Relaxed structures from a DFT study of BHCl adsorbed on Rh(211)

They can include metastable forms and reference structures, such as a clean host or a free molecule. Learned potentials proposed many of the starting structures, and made any amorphous part.

A slab (BClHRh72), relaxed in rev-vdW-DF2 with the first 36 atoms held:
75
Lattice="10.4379 0 0 -2.0876 10.227 0 0 0 25" pbc="T T F"
Rh 9.394 0.852 6
Rh 7.307 2.557 6
Rh 5.219 4.261 6
Rh 3.131 5.966 6
Rh 1.044 7.67 6
Rh -1.044 9.375 6
Rh 3.479 0 6.778
Rh 1.392 1.704 6.778
Rh -0.696 3.409 6.778
Rh 7.654 5.114 6.778
Rh 5.567 6.818 6.778
Rh 3.479 8.523 6.778
Rh 5.915 0.852 7.556
Rh 3.827 2.557 7.556
Rh 1.74 4.261 7.556
Rh -0.348 5.966 7.556
Rh 8.002 7.67 7.556
Rh 5.915 9.375 7.556
Rh 0 0 8.334
Rh 8.35 1.704 8.334
Rh 6.263 3.409 8.334
Rh 4.175 5.114 8.334
Rh 2.088 6.818 8.334
Rh 0 8.523 8.334
Rh 2.436 0.852 9.112
Rh 0.348 2.557 9.112
Rh 8.698 4.261 9.112
Rh 6.611 5.966 9.112
Rh 4.523 7.67 9.112
Rh 2.436 9.375 9.112
Rh 6.959 0 9.89
Rh 4.871 1.704 9.89
Rh 2.783 3.409 9.89
Rh 0.696 5.114 9.89
Rh -1.392 6.818 9.89
Rh 6.959 8.523 9.89
Rh 9.38 0.841 10.646
Rh 7.293 2.544 10.651
Rh 5.209 4.248 10.651
Rh 3.118 5.95 10.657
Rh 1.032 7.652 10.655
Rh -1.055 9.357 10.65
Rh 1.37 1.682 11.393
Rh 9.712 3.374 11.41
Rh 7.634 5.09 11.4
Rh 5.547 6.798 11.395
Rh 3.46 8.497 11.405
Rh 1.374 10.203 11.392
Rh 5.916 0.846 12.177
Rh 3.83 2.559 12.174
Rh 1.736 4.258 12.178
Rh -0.354 5.96 12.18
Rh 7.994 7.677 12.189
Rh 5.918 9.381 12.176
Rh 0.015 0.005 12.989
Rh 6.268 3.407 13.027
Rh 4.183 5.105 13.037
Rh 2.092 6.816 13.035
Rh -0.007 8.519 13.036
Rh 8.37 1.703 13.16
Rh 2.44 0.847 13.69
Rh 0.365 2.56 13.708
Rh 8.691 4.263 13.71
Rh 6.606 5.98 13.696
Rh 4.517 7.638 13.702
Rh 2.393 9.357 13.698
Rh 4.831 1.668 14.411
Rh 2.76 3.371 14.416
Rh 0.669 5.085 14.418
Rh 9.027 6.775 14.418
Rh 4.802 10.189 14.398
Rh 6.96 8.497 14.464
B 8.268 1.357 15.232
H 8.02 2.215 16.042
Cl 9.382 0.038 16.099

A slab (BClHRh72), relaxed in rev-vdW-DF2 with the first 36 atoms held:
75
Lattice="10.4379 0 0 -2.0876 10.227 0 0 0 25" pbc="T T F"
Rh 9.394 0.852 6
Rh 7.307 2.557 6
Rh 5.219 4.261 6
Rh 3.131 5.966 6
Rh 1.044 7.67 6
Rh -1.044 9.375 6
Rh 3.479 0 6.778
Rh 1.392 1.704 6.778
Rh -0.696 3.409 6.778
Rh 7.654 5.114 6.778
Rh 5.567 6.818 6.778
Rh 3.479 8.523 6.778
Rh 5.915 0.852 7.556
Rh 3.827 2.557 7.556
Rh 1.74 4.261 7.556
Rh -0.348 5.966 7.556
Rh 8.002 7.67 7.556
Rh 5.915 9.375 7.556
Rh 0 0 8.334
Rh 8.35 1.704 8.334
Rh 6.263 3.409 8.334
Rh 4.175 5.114 8.334
Rh 2.088 6.818 8.334
Rh 0 8.523 8.334
Rh 2.436 0.852 9.112
Rh 0.348 2.557 9.112
Rh 8.698 4.261 9.112
Rh 6.611 5.966 9.112
Rh 4.523 7.67 9.112
Rh 2.436 9.375 9.112
Rh 6.959 0 9.89
Rh 4.871 1.704 9.89
Rh 2.783 3.409 9.89
Rh 0.696 5.114 9.89
Rh -1.392 6.818 9.89
Rh 6.959 8.523 9.89
Rh 9.393 0.831 10.635
Rh 5.198 4.255 10.635
Rh 1.04 7.665 10.644
Rh 7.296 2.544 10.66
Rh 3.118 5.954 10.652
Rh -1.053 9.359 10.652
Rh 1.374 1.683 11.395
Rh 9.716 3.383 11.405
Rh 7.634 5.083 11.406
Rh 5.55 6.796 11.395
Rh 3.46 8.5 11.397
Rh 1.373 10.203 11.397
Rh 5.905 0.84 12.184
Rh 3.846 2.549 12.186
Rh 1.74 4.261 12.174
Rh -0.361 5.95 12.191
Rh 8.002 7.67 12.174
Rh 5.904 9.391 12.186
Rh 0 0.008 13.029
Rh 4.183 5.115 13.029
Rh 2.083 6.817 13.031
Rh 0 8.518 13.031
Rh 8.356 1.687 13.09
Rh 6.245 3.41 13.09
Rh 2.429 0.838 13.689
Rh 0.379 2.543 13.699
Rh 6.591 5.993 13.699
Rh 4.51 7.661 13.689
Rh 2.413 9.347 13.698
Rh 8.721 4.289 13.832
Rh 2.752 3.375 14.412
Rh 0.712 5.088 14.42
Rh 9.018 6.828 14.42
Rh 6.931 8.485 14.412
Rh 4.785 1.667 14.459
Rh 4.852 10.136 14.459
B 7.49 2.781 14.645
H 8.269 3.734 15.355
Cl 6.729 1.849 16.119

A slab (BClHRh72), relaxed in rev-vdW-DF2 with the first 36 atoms held:
75
Lattice="10.4379 0 0 -2.0876 10.227 0 0 0 25" pbc="T T F"
Rh 9.394 0.852 6
Rh 7.307 2.557 6
Rh 5.219 4.261 6
Rh 3.131 5.966 6
Rh 1.044 7.67 6
Rh -1.044 9.375 6
Rh 3.479 0 6.778
Rh 1.392 1.704 6.778
Rh -0.696 3.409 6.778
Rh 7.654 5.114 6.778
Rh 5.567 6.818 6.778
Rh 3.479 8.523 6.778
Rh 5.915 0.852 7.556
Rh 3.827 2.557 7.556
Rh 1.74 4.261 7.556
Rh -0.348 5.966 7.556
Rh 8.002 7.67 7.556
Rh 5.915 9.375 7.556
Rh 0 0 8.334
Rh 8.35 1.704 8.334
Rh 6.263 3.409 8.334
Rh 4.175 5.114 8.334
Rh 2.088 6.818 8.334
Rh 0 8.523 8.334
Rh 2.436 0.852 9.112
Rh 0.348 2.557 9.112
Rh 8.698 4.261 9.112
Rh 6.611 5.966 9.112
Rh 4.523 7.67 9.112
Rh 2.436 9.375 9.112
Rh 6.959 0 9.89
Rh 4.871 1.704 9.89
Rh 2.783 3.409 9.89
Rh 0.696 5.114 9.89
Rh -1.392 6.818 9.89
Rh 6.959 8.523 9.89
Rh 9.39 0.835 10.63
Rh 5.199 4.253 10.63
Rh 7.291 2.544 10.652
Rh 3.118 5.952 10.654
Rh 1.028 7.651 10.655
Rh -1.053 9.355 10.656
Rh 1.375 1.681 11.396
Rh 9.715 3.381 11.405
Rh 7.631 5.088 11.402
Rh 5.548 6.798 11.396
Rh 3.46 8.496 11.403
Rh 1.376 10.203 11.401
Rh 5.922 0.828 12.195
Rh 3.841 2.551 12.183
Rh 1.742 4.26 12.182
Rh -0.363 5.962 12.185
Rh 7.988 7.683 12.202
Rh 5.916 9.385 12.191
Rh 10.43 0.007 13.019
Rh 4.18 5.105 13.028
Rh 2.085 6.82 13.04
Rh 0.007 8.528 13.042
Rh 8.364 1.719 13.06
Rh 6.268 3.432 13.056
Rh 2.411 0.839 13.689
Rh 0.365 2.554 13.701
Rh 8.703 4.263 13.73
Rh 6.604 5.976 13.696
Rh 4.496 7.628 13.686
Rh 2.429 9.375 13.7
Rh 4.868 1.703 14.433
Rh 2.761 3.355 14.416
Rh 0.673 5.08 14.418
Rh 9.026 6.786 14.419
Rh 6.934 0.022 14.482
Rh 6.941 8.475 14.458
B 7.022 2.249 14.658
H 7.346 2.662 15.758
Cl 5.986 9.398 16.38

A slab (BClHRh72), relaxed in rev-vdW-DF2 with the first 36 atoms held:
75
Lattice="10.4379 0 0 -2.0876 10.227 0 0 0 25" pbc="T T F"
Rh 9.394 0.852 6
Rh 7.307 2.557 6
Rh 5.219 4.261 6
Rh 3.131 5.966 6
Rh 1.044 7.67 6
Rh -1.044 9.375 6
Rh 3.479 0 6.778
Rh 1.392 1.704 6.778
Rh -0.696 3.409 6.778
Rh 7.654 5.114 6.778
Rh 5.567 6.818 6.778
Rh 3.479 8.523 6.778
Rh 5.915 0.852 7.556
Rh 3.827 2.557 7.556
Rh 1.74 4.261 7.556
Rh -0.348 5.966 7.556
Rh 8.002 7.67 7.556
Rh 5.915 9.375 7.556
Rh 0 0 8.334
Rh 8.35 1.704 8.334
Rh 6.263 3.409 8.334
Rh 4.175 5.114 8.334
Rh 2.088 6.818 8.334
Rh 0 8.523 8.334
Rh 2.436 0.852 9.112
Rh 0.348 2.557 9.112
Rh 8.698 4.261 9.112
Rh 6.611 5.966 9.112
Rh 4.523 7.67 9.112
Rh 2.436 9.375 9.112
Rh 6.959 0 9.89
Rh 4.871 1.704 9.89
Rh 2.783 3.409 9.89
Rh 0.696 5.114 9.89
Rh -1.392 6.818 9.89
Rh 6.959 8.523 9.89
Rh 9.383 0.841 10.658
Rh 7.298 2.547 10.659
Rh 5.206 4.246 10.658
Rh 3.118 5.949 10.662
Rh 1.032 7.657 10.659
Rh -1.053 9.361 10.654
Rh 1.369 1.686 11.398
Rh 9.728 3.393 11.405
Rh 7.639 5.097 11.401
Rh 5.548 6.792 11.396
Rh 3.464 8.503 11.392
Rh 1.375 10.207 11.393
Rh 5.916 0.853 12.178
Rh 3.818 2.56 12.186
Rh 1.725 4.268 12.2
Rh -0.359 5.974 12.185
Rh 8.001 7.657 12.166
Rh 5.913 9.373 12.177
Rh 8.353 1.704 13.044
Rh 6.264 3.411 13.043
Rh 4.167 5.114 13.037
Rh 2.083 6.823 13.027
Rh 0.008 8.518 13.031
Rh 8.35 10.215 13.035
Rh 2.434 0.832 13.692
Rh 0.357 2.516 13.693
Rh 6.581 5.96 13.69
Rh 4.516 7.663 13.694
Rh 2.434 9.368 13.696
Rh 8.662 4.222 13.754
Rh 4.842 1.659 14.415
Rh 2.766 3.347 14.423
Rh 6.924 8.48 14.411
Rh 4.836 10.182 14.417
Rh 0.705 5.048 14.48
Rh 8.989 6.828 14.481
B 9.402 5.067 15.58
H 0.419 4.907 16.078
Cl 8.528 4.759 17.085

A slab (BClHRh72), relaxed in rev-vdW-DF2 with the first 36 atoms held:
75
Lattice="10.4379 0 0 -2.0876 10.227 0 0 0 25" pbc="T T F"
Rh 9.394 0.852 6
Rh 7.307 2.557 6
Rh 5.219 4.261 6
Rh 3.131 5.966 6
Rh 1.044 7.67 6
Rh -1.044 9.375 6
Rh 3.479 0 6.778
Rh 1.392 1.704 6.778
Rh -0.696 3.409 6.778
Rh 7.654 5.114 6.778
Rh 5.567 6.818 6.778
Rh 3.479 8.523 6.778
Rh 5.915 0.852 7.556
Rh 3.827 2.557 7.556
Rh 1.74 4.261 7.556
Rh -0.348 5.966 7.556
Rh 8.002 7.67 7.556
Rh 5.915 9.375 7.556
Rh 0 0 8.334
Rh 8.35 1.704 8.334
Rh 6.263 3.409 8.334
Rh 4.175 5.114 8.334
Rh 2.088 6.818 8.334
Rh 0 8.523 8.334
Rh 2.436 0.852 9.112
Rh 0.348 2.557 9.112
Rh 8.698 4.261 9.112
Rh 6.611 5.966 9.112
Rh 4.523 7.67 9.112
Rh 2.436 9.375 9.112
Rh 6.959 0 9.89
Rh 4.871 1.704 9.89
Rh 2.783 3.409 9.89
Rh 0.696 5.114 9.89
Rh -1.392 6.818 9.89
Rh 6.959 8.523 9.89
Rh 9.386 0.84 10.649
Rh 7.29 2.552 10.64
Rh 3.125 5.961 10.646
Rh 5.21 4.25 10.652
Rh 1.037 7.658 10.655
Rh -1.052 9.359 10.651
Rh 1.366 1.682 11.398
Rh 9.725 3.379 11.409
Rh 7.648 5.077 11.418
Rh 5.55 6.794 11.395
Rh 3.46 8.499 11.397
Rh 1.371 10.202 11.397
Rh 5.921 0.85 12.182
Rh 3.823 2.556 12.173
Rh 1.736 4.266 12.168
Rh -0.355 5.948 12.184
Rh 8.002 7.665 12.17
Rh 5.91 9.37 12.179
Rh 6.242 3.416 13.014
Rh 4.165 5.112 13.037
Rh 2.085 6.813 13.042
Rh 0.007 8.518 13.037
Rh -2.073 10.204 13.019
Rh 8.339 1.685 13.053
Rh 2.433 0.842 13.695
Rh 6.59 5.972 13.69
Rh 4.512 7.659 13.698
Rh 2.436 9.367 13.7
Rh 0.336 2.509 13.775
Rh 8.676 4.266 13.77
Rh 4.836 1.666 14.412
Rh 2.744 3.358 14.409
Rh 0.686 5.089 14.417
Rh 9.018 6.808 14.412
Rh 6.931 8.476 14.417
Rh 4.844 10.193 14.434
B 9.113 1.762 14.99
H 9.363 0.846 15.752
Cl 8.431 3.249 15.98
